Relaxed structures: P42/mnm TiO2(110) on F-43m TiCoSb(110)

4 cells of TiO2(110) on 3 of TiCoSb(110), with [001] along [001]; the film is strained by −1.3% and −4.5% in the plane and +0.6% along its normal. The learned potential PET-MAD placed the film on the substrate, for up to three pairs of terminations. DFT then relaxed up to 6 Å on each side of the interface, with the rest of the substrate held and the rest of the film rigid, and the same atoms of each slab alone.

The strained slab of P42/mnm TiO2(110) alone (96 O and 48 Ti atoms), relaxed in r2SCAN+rVV10:
144
Lattice="0 5.8395 0 -12.3875 0 0 0 0 33.6" pbc="T T F"
O -9.089 1.646 7.27
O -2.895 1.647 7.27
O -9.182 4.566 7.271
O -2.988 4.567 7.271
Ti -9.106 0.187 8.347
Ti -2.912 0.187 8.347
Ti -9.106 3.107 8.346
Ti -2.912 3.108 8.347
O -7.172 0.13 8.426
O -0.979 0.13 8.426
O -7.172 3.163 8.426
O -0.978 3.163 8.425
O -11.033 0.247 8.518
O -4.839 0.247 8.518
O -11.033 3.046 8.518
O -4.839 3.046 8.518
Ti -12.315 1.646 8.848
Ti -6.121 1.646 8.848
Ti -12.108 4.566 8.845
Ti -5.914 4.566 8.845
O -9.024 1.646 9.871
O -2.831 1.647 9.871
O -9.13 4.566 9.872
O -2.937 4.566 9.872
O -12.261 1.647 10.633
O -6.068 1.647 10.633
O -12.215 4.566 10.628
O -6.021 4.566 10.628
Ti -9.103 1.645 11.719
Ti -2.91 1.645 11.72
Ti -9.13 4.565 11.719
Ti -2.936 4.565 11.719
O -10.357 0.201 11.846
O -4.163 0.201 11.847
O -10.357 3.092 11.847
O -4.163 3.093 11.847
O -7.888 0.173 11.884
O -1.694 0.174 11.883
O -7.888 3.12 11.883
O -1.694 3.12 11.884
Ti -12.219 0.184 12.016
Ti -6.025 0.184 12.014
Ti -12.219 3.104 12.013
Ti -6.025 3.104 12.015
O -12.215 1.647 13.196
O -6.021 1.647 13.196
O -12.215 4.566 13.196
O -6.021 4.566 13.196
O -9.117 1.647 13.878
O -2.923 1.647 13.878
O -9.117 4.566 13.878
O -2.923 4.566 13.878
O -11 0.189 15.165
Ti -9.116 0.187 15.169
O -7.234 0.183 15.17
O -4.806 0.189 15.165
Ti -2.922 0.187 15.169
O -1.041 0.183 15.17
Ti -12.213 1.646 15.168
Ti -6.02 1.646 15.168
O -11 3.109 15.165
Ti -9.116 3.107 15.169
O -7.234 3.103 15.17
O -4.806 3.109 15.165
Ti -2.922 3.107 15.169
O -1.041 3.103 15.17
Ti -12.213 4.566 15.168
Ti -6.02 4.566 15.168
O -9.118 1.647 16.458
O -2.925 1.647 16.458
O -9.118 4.566 16.458
O -2.925 4.566 16.458
O -12.213 1.647 17.141
O -6.02 1.647 17.141
O -12.213 4.566 17.141
O -6.02 4.566 17.141
Ti -12.213 0.187 18.431
O -10.331 0.183 18.433
O -7.903 0.189 18.427
Ti -6.019 0.187 18.431
O -4.137 0.183 18.433
O -1.709 0.189 18.427
Ti -9.117 1.646 18.431
Ti -2.923 1.646 18.431
Ti -12.213 3.107 18.431
O -10.331 3.103 18.433
O -7.903 3.109 18.427
Ti -6.019 3.107 18.431
O -4.137 3.103 18.433
O -1.709 3.109 18.427
Ti -9.117 4.566 18.431
Ti -2.923 4.566 18.431
O -12.215 1.647 19.721
O -6.021 1.647 19.721
O -12.215 4.566 19.721
O -6.021 4.566 19.721
O -9.117 1.647 20.404
O -2.923 1.647 20.404
O -9.117 4.566 20.404
O -2.923 4.566 20.404
Ti -9.113 0.189 21.575
Ti -2.919 0.189 21.575
Ti -9.113 3.109 21.575
Ti -2.919 3.109 21.575
O -7.256 0.183 21.747
O -1.062 0.183 21.747
O -7.256 3.103 21.747
O -1.062 3.103 21.747
O -10.976 0.182 21.75
O -4.782 0.182 21.75
O -10.976 3.102 21.75
O -4.782 3.102 21.75
Ti -12.211 1.644 21.897
Ti -6.017 1.644 21.897
Ti -12.211 4.564 21.897
Ti -6.017 4.564 21.897
O -9.114 1.646 22.959
O -2.92 1.646 22.959
O -9.114 4.566 22.959
O -2.92 4.566 22.959
O -12.221 1.643 23.738
O -6.027 1.643 23.738
O -12.221 4.562 23.738
O -6.027 4.562 23.738
Ti -9.117 1.647 24.737
Ti -2.924 1.647 24.737
Ti -9.117 4.567 24.737
Ti -2.924 4.567 24.737
O -10.291 0.185 25.107
O -7.947 0.187 25.128
O -4.098 0.185 25.107
O -1.754 0.187 25.128
O -10.291 3.105 25.107
O -7.947 3.106 25.128
O -4.098 3.105 25.107
O -1.754 3.106 25.128
Ti -12.216 0.2 25.262
Ti -6.022 0.2 25.262
Ti -12.216 3.12 25.262
Ti -6.022 3.12 25.262
O -12.206 1.652 26.338
O -6.013 1.652 26.338
O -12.206 4.572 26.338
O -6.013 4.572 26.338
